Relaxed surfaces of Te5Ba6As2Ca2 (R-3m)

Miller indices refer to the conventional cell with roughly a = 4.9 Å, c = 84.5 Å. A slab's termination, or an adsorbate's site, needn't be the most stable one. Unless it was free, the lattice is the bulk crystal's, which may come from another functional.

A (1 0 -1 13) slab (6 As, 18 Ba, 6 Ca and 15 Te atoms), relaxed in r2SCAN+rVV10:
45
Lattice="4.9204 0 0 -2.4602 33.7863 0 0 0 25.3232" pbc="T T F"
Ca 0 12.655 8.156
Te 2.46 19.136 8.643
As 2.46 14.131 8.684
Ba 0 16.674 8.731
Ba 0 21.64 8.86
Te 2.46 24.118 8.89
Ba 0 26.608 9.06
Te 2.46 29.098 9.068
Te 0 0.298 9.234
Ba 0 31.59 9.226
Ba 2.46 2.798 9.394
Te 0 5.29 9.404
Ba 2.46 7.813 9.572
As 0 10.228 9.752
Ca 2.46 11.648 10.466
Ca 2.46 15.052 11.463
As 0 16.536 12.068
Ba 2.46 19.023 12.149
Te 0 21.49 12.295
Ba 2.46 23.978 12.415
Te 0 26.471 12.492
Ba 2.46 28.964 12.581
Ba 0 0.165 12.743
Te 0 31.457 12.662
Te 2.46 2.657 12.831
Ba 0 5.151 12.908
Te 2.46 7.639 13.028
Ba 0 10.106 13.174
As 2.46 12.593 13.255
Ca 0 14.077 13.86
Ca 0 17.481 14.858
As 2.46 18.9 15.571
Ba 0 21.316 15.751
Te 2.46 23.839 15.919
Ba 0 26.331 15.93
Te 2.46 28.831 16.089
Ba 0 31.325 16.097
Te 0 0.031 16.256
Ba 2.46 2.521 16.263
Te 0 5.011 16.434
Ba 2.46 7.489 16.463
Ba 2.46 12.455 16.593
As 0 14.997 16.639
Te 0 9.992 16.681
Ca 2.46 16.474 17.167

A (1 0 -1 16) slab (16 As, 48 Ba, 16 Ca and 40 Te atoms), relaxed in r2SCAN+rVV10 with the first 34 atoms held:
120
Lattice="9.8407 0 0 0 36.291 0 0 0 29.0888" pbc="T T F"
As 2.46 24.093 12.232
As 7.381 24.093 12.232
As 0 20.203 13.534
As 4.92 20.203 13.534
Ba 2.46 17.735 13.695
Ba 7.381 17.735 13.695
Te 0 15.263 13.859
Te 4.92 15.263 13.859
Ba 2.46 12.781 14.031
Ba 7.381 12.781 14.031
Ca 2.46 21.739 14.123
Ca 7.381 21.739 14.123
Te 0 10.3 14.202
Te 4.92 10.3 14.202
Ba 2.46 7.818 14.373
Ba 7.381 7.818 14.373
Te 0 5.337 14.544
Te 4.92 5.337 14.544
Ba 2.46 2.855 14.716
Ba 7.381 2.855 14.716
Te 0 0.374 14.887
Te 4.92 0.374 14.887
Ca 2.46 25.225 14.966
Ca 7.381 25.225 14.966
Ba 2.46 34.184 15.058
Ba 7.381 34.184 15.058
Te 0 31.702 15.23
Te 4.92 31.702 15.23
Ba 2.46 29.23 15.394
Ba 7.381 29.23 15.394
As 0 26.761 15.554
As 4.92 26.761 15.554
As 2.46 22.872 16.857
As 7.381 22.872 16.857
Te 0 35.832 7.82
Ba 2.278 33.517 8.139
Ba 7.563 33.517 8.139
Te 0 31.047 8.249
Te 4.92 31.223 8.162
Ca 2.461 19.834 8.518
Ca 7.38 19.834 8.518
Ba 2.49 28.697 8.485
Ba 7.35 28.697 8.485
Te 4.92 26.238 8.565
Te 0 26.259 8.557
Ba 2.453 23.844 8.842
Ba 7.388 23.844 8.842
As 4.92 21.369 8.95
As 0 21.368 8.953
As 2.461 17.548 10.296
As 7.38 17.548 10.296
Ba 0 15.101 10.401
Ba 4.92 15.1 10.395
Te 2.458 12.608 10.53
Te 7.383 12.608 10.53
Ba 0 10.119 10.754
Ba 4.92 10.119 10.786
Te 2.449 7.65 10.856
Te 7.391 7.65 10.856
Ca 0 19.021 10.875
Ca 4.92 19.023 10.875
Ba 0 5.164 11.097
Ba 4.92 5.197 11.104
Ba 0 0.292 11.152
Te 2.493 2.725 11.232
Te 7.348 2.725 11.232
Ba 4.92 0.329 11.505
Te 2.504 34.016 11.506
Te 7.337 34.016 11.506
Ca 0 22.529 11.666
Ca 4.92 22.53 11.662
Ba 4.92 31.517 11.712
Ba 0 31.526 11.757
Te 2.461 29.02 11.886
Te 7.38 29.02 11.886
Ba 4.92 26.547 12.079
Ba 0 26.55 12.068
Ba 0 20.418 17.01
Ba 4.92 20.414 17.021
Te 2.46 17.945 17.203
Te 7.381 17.945 17.203
Ba 4.92 15.438 17.332
Ba 0 15.447 17.377
Ca 0 24.435 17.427
Ca 4.92 24.436 17.423
Ba 0 10.345 17.584
Te 2.416 12.949 17.583
Te 7.424 12.949 17.583
Te 2.428 7.949 17.857
Te 7.413 7.949 17.857
Ba 4.92 10.382 17.937
Ba 0 5.477 17.985
Ba 4.92 5.509 17.992
Te 2.471 3.024 18.232
Te 7.37 3.024 18.232
Ca 0 27.942 18.214
Ca 4.92 27.944 18.213
Ba 0 0.555 18.303
Ba 4.92 0.555 18.335
Te 2.463 34.356 18.559
Te 7.378 34.356 18.559
Ba 0 31.865 18.694
Ba 4.92 31.864 18.687
As 2.459 29.416 18.793
As 7.382 29.416 18.793
As 0 25.596 20.139
As 4.92 25.597 20.136
Ba 2.467 23.121 20.247
Ba 7.373 23.121 20.247
Te 0 20.727 20.524
Te 4.92 20.706 20.531
Ba 2.43 18.268 20.604
Ba 7.411 18.268 20.604
Ca 2.459 27.131 20.571
Ca 7.381 27.131 20.571
Te 4.92 15.917 20.84
Ba 2.643 13.448 20.95
Ba 7.198 13.448 20.95
Te 0 15.742 20.927
Te 4.92 11.133 21.269

A (1 0 -1 10) slab (12 As, 36 Ba, 12 Ca and 30 Te atoms), relaxed in r2SCAN+rVV10:
90
Lattice="9.8407 0 0 0 31.6592 0 0 0 27.2247" pbc="T T F"
Te 9.837 0.45 7.772
Ba 2.274 2.739 8.318
Ba 7.56 2.735 8.349
Te 4.919 4.992 8.59
Te 9.839 5.166 8.711
Ca 0.001 17.29 8.922
Ca 4.921 17.288 8.92
Ba 7.35 7.528 9.097
Ba 2.49 7.506 9.192
Te 0.002 9.914 9.391
Te 4.918 9.936 9.406
As 2.462 18.698 9.608
As 7.381 18.697 9.608
Ba 2.453 12.391 9.841
Ba 7.388 12.388 9.842
Ba 4.92 21.206 9.919
Ba 9.84 21.204 9.919
Te 2.454 23.647 10.094
Te 7.386 23.648 10.096
As 0.001 14.73 10.273
As 4.92 14.728 10.27
Ba 0.002 26.121 10.551
Ba 4.918 26.091 10.568
Te 2.492 28.538 10.907
Te 7.35 28.533 10.896
Ba 9.838 31.006 10.984
Ca 2.462 16.064 11.129
Ca 7.38 16.062 11.128
Ba 4.927 30.923 11.393
Te 2.509 1.866 11.618
Te 7.335 1.867 11.644
Ba 0.013 4.371 12.144
Ba 4.912 4.379 12.083
Te 7.38 6.846 12.458
Ca 2.46 19.316 12.474
Ca 7.381 19.315 12.474
Te 2.462 6.818 12.572
Ba 0.018 9.328 12.867
Ba 4.903 9.333 12.882
Te 7.383 11.784 13.241
As 0 20.714 13.226
As 4.921 20.715 13.225
Te 2.459 11.79 13.254
Ba 2.461 23.175 13.566
Ba 7.378 23.176 13.568
Ba -0.001 14.22 13.659
Ba 4.922 14.218 13.657
As 2.46 16.681 13.999
As 7.38 16.68 13.999
Te 0.001 25.604 13.971
Te 4.918 25.611 13.984
Ba 7.398 28.062 14.343
Ba 2.442 28.066 14.358
Te 9.838 30.577 14.652
Ca 0 18.079 14.751
Ca 4.92 18.079 14.751
Te 4.921 30.549 14.767
Ba 2.447 1.364 15.081
Ba 7.389 1.357 15.142
Te 4.965 3.868 15.58
Te 9.792 3.869 15.607
Ba 7.374 6.472 15.832
Ca 4.921 21.332 16.096
Ca 9.838 21.331 16.096
Ba 2.463 6.389 16.241
Te 4.951 8.862 16.329
Te 9.809 8.857 16.318
Ba 2.458 11.274 16.674
Ba 7.382 11.304 16.657
As 2.459 22.664 16.952
As 7.381 22.667 16.955
Te 0.007 13.747 17.131
Te 4.915 13.746 17.128
Ba 2.461 16.19 17.306
Ba 7.381 16.189 17.306
Ba 0.007 25.004 17.384
Ba 4.913 25.006 17.383
As 4.92 18.697 17.617
As 9.839 18.696 17.617
Te 2.458 27.48 17.833
Te 7.383 27.458 17.819
Ba 9.811 29.888 18.032
Ba 4.951 29.867 18.128
Ca 2.459 20.105 18.303
Ca 7.38 20.106 18.305
Te 2.462 0.57 18.513
Te 7.382 0.743 18.634
Ba 0.186 2.996 18.907
Ba 4.74 3.001 18.876
Te 2.464 5.286 19.453

A (10-17) slab (12 As, 36 Ba, 12 Ca and 30 Te atoms), relaxed in r2SCAN+rVV10:
90
Lattice="9.8407 0 0 -2.4602 29.9902 0 0 0 27.902" pbc="T T F"
Ba 4.917 23.346 7.932
Ba 0.001 6.333 8.062
Te 2.519 25.402 8.495
Te 7.329 25.384 8.515
Te 2.411 8.377 8.629
Te 7.431 8.38 8.607
Ca 2.464 15.61 9.122
Ca 7.375 15.602 9.14
Ba -0.005 27.581 9.262
Ba 4.922 10.604 9.377
Ba -0.003 10.696 9.449
Ba 4.931 27.688 9.358
Te 0.023 0.091 9.867
Te 4.896 0.012 9.953
As -0.001 16.927 9.984
As 4.92 16.941 9.968
As 2.465 12.938 10.157
As 7.376 12.931 10.197
Ba 2.416 19.316 10.634
Ba 7.424 19.32 10.634
Ba 2.509 2.338 10.69
Ba 7.328 2.332 10.685
Te 4.92 21.762 10.921
Te -0.003 4.776 11.078
Te -0.001 21.699 11.123
Ca 0.005 14.134 11.176
Ca 4.915 14.112 11.17
Te 4.92 4.709 11.311
Ba 2.401 24.195 11.765
Ba 7.439 24.189 11.774
Ba 2.522 7.19 11.884
Ba 7.317 7.192 11.877
Te 0.006 26.595 12.582
Te 4.913 26.561 12.616
Te -0.011 9.543 12.741
Te 4.928 9.588 12.714
Ca -0.006 17.183 12.924
Ca 4.927 17.161 12.901
Ba 7.378 28.975 13.239
Ba 2.463 28.953 13.303
Ba 2.449 11.91 13.404
Ba 7.39 11.918 13.43
As 2.472 18.452 13.811
As 7.368 18.465 13.814
Te 2.46 1.413 13.951
Te 7.381 1.413 13.951
As -0.012 14.364 14.091
As 4.933 14.35 14.088
Ba 0.011 20.906 14.498
Ba 4.911 20.898 14.472
Ba -0.003 3.862 14.599
Ba 4.923 3.84 14.663
Ca 2.466 15.633 14.978
Ca 7.374 15.655 15.001
Te 7.373 23.228 15.188
Te 2.471 23.273 15.161
Te 2.455 6.22 15.32
Te 7.388 6.255 15.286
Ba -0.062 25.626 16.018
Ba 4.984 25.624 16.025
Ba 0.059 8.621 16.137
Ba 4.862 8.627 16.128
Te 7.381 28.106 16.591
Ca 2.455 18.682 16.726
Ca 7.386 18.704 16.732
Te 2.461 11.116 16.779
Te 2.463 28.039 16.824
Te 7.381 11.054 16.981
Ba 2.412 0.488 17.212
Ba 7.433 0.494 17.217
Ba 0.045 13.5 17.268
Ba 4.876 13.496 17.268
As -0.005 19.878 17.745
As 4.925 19.885 17.705
Te 0.024 2.813 17.949
As 2.461 15.889 17.918
As 7.381 15.875 17.934
Te 4.897 2.735 18.035
Ba 7.37 5.128 18.544
Ba 2.463 22.119 18.453
Ba 7.379 22.212 18.525
Ba 2.465 5.234 18.64
Ca -0.004 17.205 18.78
Ca 4.926 17.213 18.762
Te 0.049 24.438 19.273
Te 4.87 24.435 19.295
Te -0.059 7.414 19.407
Te 4.972 7.431 19.387
Ba 2.459 26.483 19.84
Ba 7.384 9.47 19.97
